Relaxed crystal structures

HfNbSb (Pnma), relaxed in r2SCAN:
{"group": "Pnma", "cell": {"a": 7.328, "b": 3.763, "c": 8.947}, "sites": [["Hf", "4c", 0.0583, 0.25, 0.6662], ["Nb", "4c", 0.1287, 0.25, 0.0623], ["Sb", "4c", 0.243, 0.25, 0.3609]]}

HfNbP (Pnma), no spin, relaxed in r2SCAN:
{"group": "Pnma", "cell": {"a": 6.86, "b": 3.528, "c": 8.296}, "sites": [["Hf", "4c", 0.0332, 0.25, 0.6674], ["Nb", "4c", 0.1408, 0.25, 0.0599], ["P", "4c", 0.2623, 0.25, 0.356]]}

Hf2TiSb (I-42m), relaxed in r2SCAN:
{"group": "I-42m", "cell": {"a": 10.902, "c": 5.656}, "sites": [["Hf", "8f", 0.3511, 0, 0], ["Hf", "8i", 0.2097, 0.2097, 0.2197], ["Ti", "8i", 0.0913, 0.0913, 0.814], ["Sb", "8g", 0.2775, 0, 0.5]]}

Hf2TiSb (I-4), no spin, relaxed in r2SCAN:
{"group": "I-4", "cell": {"a": 10.993, "c": 5.563}, "sites": [["Hf", "8g", 0.0834, 0.1057, 0.2118], ["Ti", "8g", 0.3507, 0.0225, 0.9735], ["Hf", "8g", 0.1867, 0.2135, 0.7632], ["Sb", "8g", 0.3012, 0.031, 0.4752]]}

Hf2NbSb (I-4), relaxed in r2SCAN:
{"group": "I-4", "cell": {"a": 11.032, "c": 5.567}, "sites": [["Hf", "8g", 0.0796, 0.1065, 0.2091], ["Nb", "8g", 0.3559, 0.0113, 0.9603], ["Hf", "8g", 0.1945, 0.2132, 0.7663], ["Sb", "8g", 0.2935, 0.0262, 0.4644]]}

HfTi2Sb (I-4), no spin, relaxed in r2SCAN:
{"group": "I-4", "cell": {"a": 10.751, "c": 5.487}, "sites": [["Hf", "8g", 0.0819, 0.1105, 0.2076], ["Ti", "8g", 0.3502, 0.0321, 0.9773], ["Ti", "8g", 0.1807, 0.215, 0.7621], ["Sb", "8g", 0.2991, 0.0401, 0.4766]]}

HfTi2Sb (I-4), relaxed in r2SCAN:
{"group": "I-4", "cell": {"a": 10.751, "c": 5.487}, "sites": [["Hf", "8g", 0.0819, 0.1105, 0.2075], ["Ti", "8g", 0.3502, 0.0321, 0.9773], ["Ti", "8g", 0.1807, 0.215, 0.7621], ["Sb", "8g", 0.2991, 0.0401, 0.4765]]}

Hf2TiSb (I-4), relaxed in r2SCAN:
{"group": "I-4", "cell": {"a": 10.993, "c": 5.563}, "sites": [["Hf", "8g", 0.0834, 0.1057, 0.2117], ["Ti", "8g", 0.3507, 0.0225, 0.9735], ["Hf", "8g", 0.1867, 0.2135, 0.7632], ["Sb", "8g", 0.3012, 0.031, 0.4753]]}

Hf2TiSb (I4/mcm), relaxed in r2SCAN:
{"group": "I4/mcm", "cell": {"a": 10.987, "c": 5.456}, "sites": [["Hf", "16k", 0.0792, 0.2132, 0], ["Ti", "4b", 0, 0.5, 0.25], ["Ti", "4a", 0, 0, 0.25], ["Sb", "8h", 0.1563, 0.6563, 0]]}

Hf2TiSb (Cmcm), relaxed in r2SCAN:
{"group": "Cmcm", "cell": {"a": 6.327, "b": 10.318, "c": 4.97}, "sites": [["Hf", "8g", 0.2474, 0.9053, 0.25], ["Ti", "4c", 0, 0.6463, 0.25], ["Sb", "4c", 0, 0.1646, 0.25]]}
